Relaxed structures from a DFT study of a Si dangling bond (backed by two Si and one O) near the interface of ZrO2/SiO2 on Si(001)

They can include metastable forms and reference structures, such as a clean host or a free molecule. Learned potentials proposed many of the starting structures, and made any amorphous part.

A periodic cell (H7O260Si244Zr66, charge -1), relaxed in HSE06:
577
Lattice="10.8885 10.8885 0 -10.8885 10.8885 0 1.0815 -0.3679 38.1182" pbc="T T T"
Si 4.189 9.463 0.046
O -2.566 8.102 0.23
O -8.029 13.604 0.166
O 2.846 13.61 0.172
O -2.559 18.978 0.231
Si -1.416 9.249 0.301
Si -6.858 14.735 0.31
Si 4.031 14.717 0.308
Si -1.437 20.144 0.296
Si 1.598 1.722 0.436
Si 2.02 7.059 0.379
Si 1.626 12.557 0.448
Si 2.005 17.931 0.401
Si -3.682 6.962 0.524
Si -6.784 9.378 0.461
Si -3.732 17.887 0.535
Si -1.713 3.563 0.649
Si -3.379 12.678 0.602
Si 7.507 12.674 0.603
Si -1.711 14.457 0.652
Si 0.258 8.136 1.574
Si -8.063 10.934 1.649
Si 2.911 10.85 1.558
Si 0.238 19.023 1.572
Si 3.033 5.466 1.734
Si 5.544 8.274 1.673
Si -2.406 10.894 1.74
Si 8.466 10.888 1.745
Si 5.664 13.645 1.685
Si -5.217 13.661 1.683
Si 3.023 16.331 1.737
Si -2.578 5.376 1.832
Si -5.253 8.179 1.776
Si -2.603 16.276 1.814
Si 0.105 2.752 1.877
Si 0.111 13.619 1.859
Si -1.099 6.79 3.018
Si -9.366 9.523 3.022
Si 1.557 9.547 2.989
Si 6.998 9.536 3.036
Si 4.247 12.226 2.97
Si -6.619 12.261 3.003
Si -1.114 17.667 3.016
Si 1.566 4.156 3.08
Si -6.552 6.785 3.147
Si 4.369 6.824 3.11
Si -3.854 9.561 3.072
Si 1.554 15.024 3.083
Si -1.108 1.28 3.207
Si -3.971 4.093 3.176
Si -1.102 12.172 3.214
Si -3.966 14.989 3.183
Si -7.98 8.179 4.406
Si -2.483 8.155 4.395
Si 2.914 8.182 4.38
Si -5.261 10.906 4.406
Si 5.624 10.902 4.384
Si -7.963 13.624 4.399
Si 2.932 13.606 4.382
Si -2.5 19.049 4.375
Si -2.543 2.697 4.455
Si 0.214 5.479 4.458
Si 5.629 5.47 4.54
Si -10.639 10.826 4.517
Si 0.265 10.815 4.499
Si -2.542 13.585 4.454
Si 0.208 16.362 4.452
Si -5.25 5.452 4.558
Si -1.158 4.082 5.788
Si 4.252 4.079 5.819
Si -3.836 6.824 5.822
Si 1.573 6.843 5.787
Si -6.607 9.533 5.781
Si -1.149 9.493 5.812
Si 4.281 9.533 5.766
Si -3.909 12.244 5.801
Si 1.603 12.247 5.796
Si 6.972 12.235 5.788
Si -9.286 12.252 5.805
Si -1.16 14.969 5.791
Si 4.243 14.953 5.818
Si -3.837 17.714 5.814
Si 1.561 17.719 5.796
Si -1.164 20.372 5.808
Si 5.656 8.184 7.148
Si -2.528 10.875 7.133
Si 8.357 10.877 7.128
Si 0.212 13.604 7.146
Si 0.209 2.72 7.151
Si -2.498 5.439 7.183
Si 2.905 5.467 7.151
Si 0.207 8.149 7.179
Si -5.231 8.181 7.158
Si -7.941 10.898 7.179
Si 2.95 10.895 7.171
Si -5.256 13.611 7.158
Si 5.634 13.605 7.154
Si -2.502 16.33 7.178
Si 2.906 16.349 7.152
Si 0.2 19.037 7.18
Si -1.178 1.353 8.492
Si -3.894 4.071 8.514
Si 1.557 4.109 8.507
Si -6.6 6.8 8.509
Si 4.292 6.804 8.506
Si -9.323 9.519 8.516
Si -3.865 9.539 8.522
Si 1.569 9.521 8.514
Si 7.021 9.537 8.518
Si -1.175 12.242 8.493
Si -6.578 12.259 8.544
Si 4.309 12.256 8.54
Si -3.892 14.963 8.516
Si 1.555 14.993 8.508
Si -1.146 6.8 8.554
Si -1.15 17.686 8.555
Si 0.166 10.86 9.846
Si 11.052 10.861 9.847
Si 2.947 2.777 9.858
Si -5.245 5.437 9.88
Si 0.207 5.434 9.907
Si 5.643 5.439 9.88
Si -7.941 8.173 9.879
Si -2.525 8.168 9.899
Si 2.949 8.174 9.878
Si 8.361 8.169 9.898
Si -5.199 10.903 9.893
Si 5.69 10.903 9.89
Si -2.543 13.589 9.875
Si 8.345 13.588 9.875
Si 2.949 13.663 9.856
Si 0.206 16.322 9.905
Si 1.555 1.372 11.094
Si 1.556 12.26 11.094
Si -1.207 4.077 11.219
Si -3.905 6.807 11.24
Si 1.583 6.814 11.239
Si 6.983 6.808 11.241
Si -6.538 9.525 11.223
Si 4.352 9.526 11.221
Si -1.207 14.966 11.219
Si 1.581 17.701 11.24
Si 4.311 4.1 11.292
Si -1.186 9.532 11.285
Si 9.701 9.531 11.284
Si -3.866 12.24 11.309
Si 7.022 12.239 11.309
Si 4.311 14.986 11.292
Si -7.927 10.968 12.425
Si 2.963 10.967 12.424
Si 0.17 2.647 12.459
Si 0.17 13.536 12.459
Si -2.555 5.456 12.598
Si 2.962 5.511 12.632
Si 0.216 8.167 12.6
Si -2.556 16.345 12.598
Si 2.962 16.398 12.631
Si 0.215 19.055 12.6
Si -5.21 8.17 12.659
Si 5.678 8.171 12.659
Si -2.561 10.843 12.72
Si 8.328 10.843 12.721
Si -5.216 13.613 12.681
Si 5.672 13.613 12.681
Si 1.527 4.038 13.734
Si 1.527 14.925 13.735
Si -9.226 9.599 13.768
Si 1.663 9.599 13.768
Si -1.164 6.812 13.954
Si -6.617 12.2 13.952
Si -1.109 12.206 13.954
Si 4.272 12.199 13.952
Si 9.779 12.206 13.955
Si -1.164 17.7 13.954
Si -6.639 6.914 14.079
Si 4.25 6.914 14.08
Si -3.881 15.006 14.052
Si 7.007 15.005 14.052
Si -3.886 9.471 14.175
Si 7.002 9.471 14.176
Si 2.616 2.516 15.098
Si 0.037 5.174 15.09
Si 2.617 13.404 15.098
Si 0.037 16.062 15.089
Si 0.558 0.181 15.187
Si -2.17 2.963 15.22
Si -7.613 8.774 15.242
Si 3.276 8.774 15.242
Si -5.794 10.398 15.25
Si 0.558 11.069 15.186
Si -2.171 13.851 15.219
Si -5.035 5.761 15.35
Si 5.854 5.762 15.35
Si 5.095 10.398 15.251
Si -2.648 7.84 15.498
Si 8.241 7.84 15.498
O 1.558 1.391 15.629
O 1.559 12.279 15.629
O -1.056 4.081 15.695
O -1.056 14.968 15.694
O -3.827 6.76 15.801
O 7.062 6.76 15.801
H 0.817 5.796 16.181
H 0.816 16.685 16.181
O 3.036 3.32 16.448
O 3.037 14.208 16.448
O 0.319 10.253 16.592
O -2.721 13.093 16.561
O 8.168 13.094 16.561
O 0.319 21.141 16.593
O 2.498 8.664 16.717
H -5.516 10.823 16.652
H 5.373 10.824 16.652
O 2.498 19.552 16.716
O 5.135 5.395 16.767
O 5.135 16.283 16.767
O -1.98 8.096 16.99
O -1.979 18.984 16.989
Si 1.293 9.373 17.563
Si 1.293 20.261 17.563
Si 2.581 3.391 17.996
O -0.846 5.938 18.048
Si 2.581 14.28 17.995
O -4.413 14.434 17.972
O 6.475 14.434 17.973
O -0.847 16.826 18.049
O 1.069 4.006 18.131
Si -3.02 13.617 18.059
Si 7.869 13.617 18.06
O 1.068 14.895 18.128
Si 5.316 4.649 18.177
Si -1.097 7.527 18.237
Si 5.316 15.538 18.177
Si -1.096 18.415 18.237
O 0.341 8.264 18.254
O 0.342 19.152 18.254
O -1.662 3.5 18.533
O -1.662 14.388 18.533
O -8.244 12.804 18.625
O 2.644 12.804 18.625
O 3.825 4.21 18.668
Si -0.386 4.517 18.694
O -8.918 10.271 18.727
O 1.969 10.272 18.727
O 3.824 15.099 18.668
Si -0.386 15.405 18.694
O -3.394 12.406 19.037
O 7.494 12.407 19.038
O -4.959 5.574 19.359
O 5.93 5.574 19.359
Si -8.835 11.652 19.57
Si 2.053 11.653 19.57
O -1.858 7.777 19.677
O -1.858 18.665 19.677
O 0.55 1.246 19.962
O 0.55 12.136 19.963
O -4.245 10.118 20.055
O 6.643 10.118 20.056
O -0.179 4.747 20.271
Si -3.358 11.463 20.333
Si 7.531 11.463 20.334
O -0.178 15.634 20.271
O -1.774 11.146 20.552
O 9.114 11.145 20.552
Si -4.518 5.211 20.877
O -7.958 11.485 20.914
O 2.93 11.486 20.914
Si -4.517 16.099 20.877
Si -0.501 1.03 21.145
Si -0.501 11.919 21.145
O -3.072 4.566 21.157
O -3.071 15.454 21.158
Si -1.688 8.011 21.278
Si -1.687 18.9 21.278
Zr -4.914 8.827 21.374
Zr 5.975 8.827 21.375
O -5.607 15.065 21.52
O 5.281 15.065 21.52
O -4.535 6.678 21.581
O 6.354 6.678 21.581
O -0.515 8.962 21.671
O -3.83 12.131 21.718
O 7.058 12.13 21.719
O -0.515 19.85 21.671
O 3.254 5.778 21.769
O 3.254 16.667 21.768
Zr -1.172 4.479 21.89
Zr -1.172 15.368 21.89
O -0.857 2.42 21.963
O -6.754 8.251 21.971
O 4.134 8.251 21.969
O -0.857 13.309 21.964
O -1.569 6.605 22.13
O -3.036 8.589 22.081
O 7.853 8.589 22.082
O -1.569 17.493 22.13
O 2.855 3.17 22.243
O 2.855 14.058 22.244
Si 3.895 4.386 22.287
O 1.547 7.697 22.263
Si 3.894 15.275 22.287
O 1.547 18.585 22.262
O 0.162 0.293 22.429
O 0.162 11.181 22.43
Si 3.017 7.201 22.48
Si 3.017 18.089 22.48
O -5.507 10.296 22.667
O 5.382 10.296 22.669
Zr -7.75 11.936 22.831
Zr 3.139 11.936 22.831
O 0.391 4.811 23.237
Zr 0.69 9.24 23.219
O 0.392 15.7 23.237
Zr 0.69 20.128 23.219
Zr -3.31 6.653 23.408
O -8.303 9.976 23.373
O 2.586 9.977 23.374
Zr -3.309 17.542 23.408
Zr -4.309 11.768 23.618
Zr 6.579 11.767 23.619
O -6.012 12.839 23.678
O 4.876 12.839 23.678
O 1.605 1.831 23.821
O 1.605 12.72 23.822
O 3.857 4.609 23.939
O -4.421 5.04 23.942
O 3.857 15.498 23.939
O -4.42 15.929 23.942
O -2.036 4.894 24.022
O -2.035 15.783 24.023
Zr -0.454 1.557 24.059
O 3.347 7.225 24.145
O -5.005 7.635 24.144
O 5.884 7.635 24.144
Zr -0.454 12.446 24.06
O -2.475 12.904 24.101
O 8.413 12.904 24.1
O 3.347 18.112 24.145
Zr -6.453 9.223 24.239
Zr 4.436 9.224 24.241
Zr 1.852 3.844 24.257
Zr 1.852 14.732 24.258
Zr -0.467 6.042 24.832
O 0.572 7.85 24.784
Zr -0.467 16.931 24.833
O 0.572 18.738 24.784
O -2.167 7.461 24.875
O -0.247 10.637 24.854
O 10.64 10.637 24.853
O -2.167 18.349 24.876
O -4.654 10.178 24.99
O 6.234 10.178 24.992
Zr 5.034 5.95 25.105
Zr -3.378 14.529 25.146
Zr 7.51 14.529 25.145
Zr 5.034 16.839 25.105
O -7.173 11.213 25.197
O 3.716 11.213 25.199
O 0.116 3.084 25.36
O 0.116 13.973 25.361
O 1.377 5.497 25.557
O -4.312 12.593 25.627
O 6.576 12.593 25.627
O 1.378 16.385 25.558
Zr -6.352 13.095 25.829
Zr 4.536 13.094 25.83
O 2.715 3.033 25.995
O 2.715 13.922 25.996
Zr 2.141 7.326 26.141
O -7.178 8.775 26.143
O 3.711 8.775 26.145
O -5.298 14.918 26.056
O 5.59 14.918 26.056
Zr 2.141 18.214 26.141
O -4.187 6.288 26.454
O 6.702 6.287 26.455
O 3.754 6.041 26.636
O -2.283 9.781 26.634
O 8.606 9.779 26.635
O 3.754 16.929 26.637
O -1.104 6.018 26.709
O -1.104 16.906 26.71
Zr -2.583 7.598 26.889
Zr 8.305 7.597 26.891
Zr -0.364 10.435 26.923
Zr 10.524 10.434 26.922
Zr -4.077 10.668 26.872
Zr 6.811 10.666 26.875
O 1.478 0.795 27.002
O -2.895 3.766 27.041
O 1.288 9.141 27.014
Zr -7.856 10.475 27.043
Zr 3.032 10.475 27.047
O 1.479 11.684 27.005
O -2.895 14.653 27.043
O 1.288 20.029 27.013
O -0.949 1.474 27.17
O -0.949 12.364 27.171
Zr 0.944 2.738 27.268
Zr 0.944 13.627 27.268
O -6.169 11.791 27.466
O 4.718 11.792 27.468
O -4.391 8.849 27.7
O 6.497 8.849 27.704
Zr -4.381 4.926 28.024
Zr -4.38 15.814 28.025
O -0.906 7.958 28.137
O -0.906 18.846 28.138
O 1.901 6.884 28.191
O 1.901 17.771 28.192
O -0.492 3.94 28.328
O -3.619 12.042 28.307
O 7.269 12.042 28.308
O -0.492 14.829 28.331
O 2.26 3.773 28.45
Zr -1.992 13.391 28.55
Zr 8.896 13.392 28.546
O 2.258 14.66 28.453
Zr 3.366 5.481 28.641
O -5.966 14.57 28.6
O 4.922 14.571 28.6
Zr 3.366 16.368 28.643
O -2.854 6.198 28.675
O -2.854 17.085 28.676
Zr -0.922 5.889 28.886
Zr -0.922 16.777 28.887
O -5.676 6.406 28.986
O 5.212 6.406 28.985
O -8.085 9.697 29.023
O 2.804 9.697 29.026
O -0.26 10.349 29.02
O 10.63 10.348 29.018
Zr 0.839 8.531 29.134
Zr 0.84 19.418 29.133
Zr -5.276 12.779 29.357
Zr 5.61 12.779 29.359
O 0.897 1.892 29.525
Zr -5.101 8.341 29.548
O 0.892 12.781 29.529
Zr 5.783 8.342 29.553
O -3.58 14.361 29.564
O 7.308 14.362 29.562
O -5.472 10.509 29.811
O 5.415 10.51 29.814
O -7.155 12.411 30.034
O 3.731 12.412 30.035
O 0.167 6.969 30.258
O 0.166 17.856 30.259
Zr 2.348 2.977 30.361
O -1.642 12.752 30.435
O 9.251 12.755 30.431
Zr 2.345 13.863 30.364
O 2.876 5.115 30.517
O 2.875 16.003 30.52
O -3.496 8.235 30.552
O 7.389 8.229 30.554
Zr -7.27 10.375 30.682
Zr 3.619 10.373 30.689
Zr 0.003 11.384 30.757
Zr 10.893 11.384 30.753
O -1.325 4.646 30.93
O -1.328 15.531 30.939
O 0.926 9.378 31.045
O 0.928 20.265 31.044
O -6.441 8.501 31.071
O 4.448 8.504 31.078
O -5.031 13.39 31.419
O 5.856 13.395 31.419
Zr -2.961 14.148 31.579
Zr 7.929 14.147 31.576
O 1.954 0.879 31.772
O 1.951 11.768 31.775
O 1.075 3.698 31.85
O 1.073 14.586 31.855
Si -3.166 8.429 32.121
Si 7.72 8.426 32.123
O 3.535 3.412 32.219
Si -0.291 4.51 32.153
O 3.531 14.299 32.221
Si -0.294 15.397 32.162
O -3.802 4.947 32.27
Zr 0.288 7.904 32.339
O -3.809 15.833 32.27
Zr 0.284 18.792 32.338
O 2.436 7.231 32.439
O -1.701 7.88 32.373
O 9.886 10.987 32.45
O 2.433 18.117 32.437
O -1.702 18.766 32.371
O -3.42 9.972 32.503
O 7.471 9.971 32.498
O -1.004 10.987 32.457
Zr 2.539 5.203 32.647
Zr 2.534 16.087 32.648
Si -6.049 13.499 32.69
Si 4.837 13.499 32.691
O 0.36 5.842 32.776
O -3.053 12.613 32.81
O 7.836 12.611 32.8
O 0.36 16.729 32.781
O -4.353 7.603 32.946
O 6.536 7.601 32.95
O -7.686 9.858 32.872
O 3.198 9.857 32.877
O 4.252 12.02 33.044
Si -2.47 11.149 33.115
Si 8.42 11.147 33.111
O -6.635 12.022 33.051
O 4.757 5.969 33.163
Zr -6.808 7.979 33.163
Zr 4.079 7.983 33.187
Si -8.145 11.384 33.162
Si 2.741 11.384 33.166
O 4.758 16.857 33.154
O -1.086 3.615 33.279
Si -4.487 5.957 33.293
Si 6.402 5.956 33.299
O -1.085 14.502 33.291
O -5.454 14.196 34.036
O 5.432 14.197 34.036
O 0.294 8.723 34.138
O 0.295 19.615 34.136
O 1.925 0.798 34.483
O 1.923 11.687 34.486
O 2.43 5.219 34.597
O 2.443 16.125 34.6
O -3.685 5.847 34.705
O -2.618 10.969 34.734
O 8.282 10.971 34.728
O -3.677 16.728 34.704
Si -0.885 3.445 34.937
Si -0.879 14.334 34.95
O 3.403 7.614 35.009
O 3.425 18.524 35.008
O 0.636 2.887 35.289
O 0.641 13.774 35.299
O -1.63 7.464 35.444
O -2.075 13.394 35.448
O 8.81 13.396 35.437
O -1.621 18.347 35.442
O 3.496 2.525 35.521
O -1.247 4.912 35.497
O 3.498 13.411 35.521
O -1.246 15.799 35.509
Si 1.966 1.947 35.64
Si 2.435 6.452 35.646
Si -0.138 8.139 35.575
Si -5.768 13.676 35.569
Si 5.121 13.671 35.569
Si 2.45 17.364 35.64
Si -0.139 19.031 35.574
Si -2.396 6.059 35.684
O -4.671 12.461 35.7
O 6.225 12.466 35.695
Si 1.971 12.827 35.654
Si -2.397 16.948 35.696
Si -3.06 12.139 35.759
Si 7.83 12.134 35.756
O 0.93 6.98 35.914
O 0.947 17.887 35.916
O -0.082 9.207 36.82
O -5.449 14.669 36.82
O 5.438 14.666 36.822
O -0.086 20.101 36.818
O 1.886 1.242 37.094
O 2.85 5.874 37.1
O 1.894 12.118 37.102
O 2.874 16.795 37.097
O -3.023 5.996 37.177
O -3.027 16.888 37.182
O -2.73 11.684 37.26
O 8.185 11.694 37.253
H -0.16 3.618 37.433
H -5.055 9.583 37.368
H -0.168 14.499 37.43
O -6.787 7.882 38.099
O 4.076 7.893 38.065
